Relaxed surfaces of Ta2Se5 (P21/m)

Miller indices refer to the conventional cell with roughly a = 10.9 Å, b = 3.5 Å, c = 9.3 Å, beta = 115.6°. A slab's termination, or an adsorbate's site, needn't be the most stable one. Unless it was free, the lattice is the bulk crystal's, which may come from another functional.

A (10-1) slab (20 Se and 8 Ta atoms), relaxed in r2SCAN+rVV10:
28
Lattice="3.4932 0 0 0 10.4985 0 0 0 31.0094" pbc="T T F"
Se 0.873 4.916 7.476
Se 0.873 2.741 8.375
Se 2.62 7.208 9.108
Ta 2.62 4.486 9.406
Se 0.873 10.371 9.795
Ta 0.873 8.023 10.881
Se 0.873 5.287 11.2
Se 2.62 2.546 11.369
Ta 2.62 10.317 11.694
Se 2.62 7.976 12.777
Ta 0.873 3.356 13.168
Se 0.873 0.645 13.47
Se 2.62 5.11 14.128
Se 2.62 2.968 15.122
Se 0.873 8.787 15.888
Se 0.873 6.645 16.881
Se 2.62 0.611 17.54
Ta 2.62 8.398 17.842
Se 0.873 3.779 18.233
Ta 0.873 1.437 19.315
Se 0.873 9.209 19.641
Se 2.62 6.468 19.809
Ta 2.62 3.731 20.128
Se 2.62 1.384 21.214
Ta 0.873 7.269 21.604
Se 0.873 4.547 21.901
Se 2.62 9.014 22.634
Se 2.62 6.838 23.533

A (100) slab (20 Se and 8 Ta atoms), relaxed in r2SCAN+rVV10:
28
Lattice="3.4932 0 0 0 9.2979 0 0 0 33.7081" pbc="T T F"
Se 2.62 7.412 7.518
Se 2.62 4.142 8.506
Ta 0.873 5.987 8.999
Se 2.62 7.832 9.826
Se 0.873 1.701 10.34
Ta 2.62 3.425 11.153
Se 0.873 5.379 11.472
Ta 0.873 1.663 12.891
Se 2.62 8.994 12.95
Se 2.62 3.345 13.741
Se 0.873 6.558 14.516
Se 0.873 0.882 15.546
Ta 2.62 8.221 15.611
Se 2.62 3.527 16.833
Se 0.873 6.67 16.875
Ta 0.873 1.976 18.097
Se 2.62 0.018 18.162
Se 2.62 3.639 19.192
Se 0.873 6.852 19.967
Se 0.873 1.203 20.758
Ta 2.62 8.534 20.817
Se 2.62 4.818 22.236
Ta 0.873 6.772 22.555
Se 2.62 8.496 23.368
Se 0.873 2.365 23.882
Ta 2.62 4.21 24.709
Se 0.873 6.055 25.202
Se 0.873 2.785 26.19

A (011) slab (40 Se and 16 Ta atoms), relaxed in r2SCAN+rVV10:
56
Lattice="9.9324 0 0 -5.3701 9.6739 0 0 0 27.4185" pbc="T T F"
Se 2.924 1.189 7.086
Se 1.38 8.399 7.217
Se 0.043 3.644 7.345
Se -2.375 6.376 7.83
Ta 1.095 1.503 8.434
Se 4.816 8.653 8.384
Ta -1.893 4.229 8.857
Se 8.478 1.603 9.288
Ta 2.281 8.705 9.3
Ta 5.62 6.35 9.509
Se 5.644 3.746 9.553
Se 3.13 6.255 10.014
Se 5.558 0.427 10.228
Se 1.94 3.106 10.28
Se 0.163 7.807 10.641
Se 1.991 0.796 10.785
Se -0.845 4.731 10.98
Se -3.338 7.445 11.474
Ta -0.172 2.096 11.611
Se 3.49 9.186 11.747
Ta 6.495 4.863 11.83
Se 7.316 2.272 12.492
Ta 4.307 6.676 12.454
Ta 1.044 9.32 12.628
Se 4.292 4.122 12.856
Se 1.825 6.776 13.321
Se 4.306 1.019 13.452
Se 0.741 3.626 13.537
Se -1.093 8.365 13.882
Se 0.712 1.299 13.967
Se -2.177 5.215 14.098
Se 5.289 7.869 14.562
Ta -1.396 2.671 14.79
Se 7.635 0.046 14.927
Ta 5.273 5.316 14.964
Ta 3.086 7.129 15.588
Se 6.091 2.805 15.671
Ta 5.19 0.222 15.807
Se 2.986 4.547 15.945
Se 0.493 7.26 16.439
Se 3.027 1.522 16.634
Se -0.515 4.185 16.778
Se -2.292 8.886 17.138
Se -0.54 1.891 17.191
Se 6.451 5.736 17.405
Ta 3.96 5.642 17.909
Se 3.937 8.246 17.865
Se 6.473 0.714 18.13
Ta 7.3 3.287 18.118
Ta 1.541 7.763 18.561
Ta 3.923 0.815 18.984
Se 4.765 3.338 19.034
Se 2.023 5.615 19.589
Se -0.395 8.348 20.074
Se -1.732 3.592 20.201
Se 2.094 1.129 20.332

A (102) slab (40 Se and 16 Ta atoms), relaxed in r2SCAN+rVV10:
56
Lattice="3.4932 0 0 0 26.3034 0 0 0 29.5122" pbc="T T F"
Se 0.873 22.481 7.469
Se 0.873 2.118 7.919
Se 2.62 25.193 8.261
Se 2.62 5.13 8.366
Se 0.873 20.719 9.031
Ta 2.62 22.705 9.434
Ta 0.873 0.252 9.657
Ta 2.62 2.738 9.718
Ta 0.873 6.08 10.018
Se 2.62 8.137 9.982
Se 0.873 12.568 10.828
Se 0.873 24.049 10.859
Se 0.873 3.892 11.324
Se 0.873 18.492 11.326
Se 2.62 0.81 11.455
Se 2.62 15.267 11.658
Se 2.62 6.8 11.91
Se 2.62 21.508 11.934
Se 0.873 10.792 12.375
Ta 2.62 12.775 12.797
Ta 0.873 16.601 13.087
Ta 2.62 19.035 13.145
Ta 0.873 22.875 13.351
Se 2.62 24.854 13.647
Se 0.873 2.471 14.199
Se 0.873 14.105 14.249
Se 0.873 8.52 14.608
Se 0.873 20.398 14.568
Se 2.62 5.26 14.944
Se 2.62 17.138 14.904
Se 2.62 11.553 15.263
Se 2.62 23.187 15.313
Se 0.873 0.804 15.865
Ta 2.62 2.783 16.162
Ta 0.873 6.623 16.367
Ta 2.62 9.057 16.425
Ta 0.873 12.882 16.715
Se 2.62 14.866 17.137
Se 0.873 4.15 17.578
Se 0.873 18.858 17.602
Se 0.873 10.391 17.854
Se 0.873 24.848 18.057
Se 2.62 7.165 18.187
Se 2.62 21.766 18.188
Se 2.62 1.609 18.653
Se 2.62 13.09 18.685
Se 0.873 17.52 19.53
Ta 2.62 19.577 19.494
Ta 0.873 22.92 19.794
Ta 2.62 25.406 19.855
Ta 0.873 2.953 20.078
Se 2.62 4.939 20.482
Se 0.873 20.528 21.146
Se 0.873 0.465 21.251
Se 2.62 23.539 21.594
Se 2.62 3.177 22.044
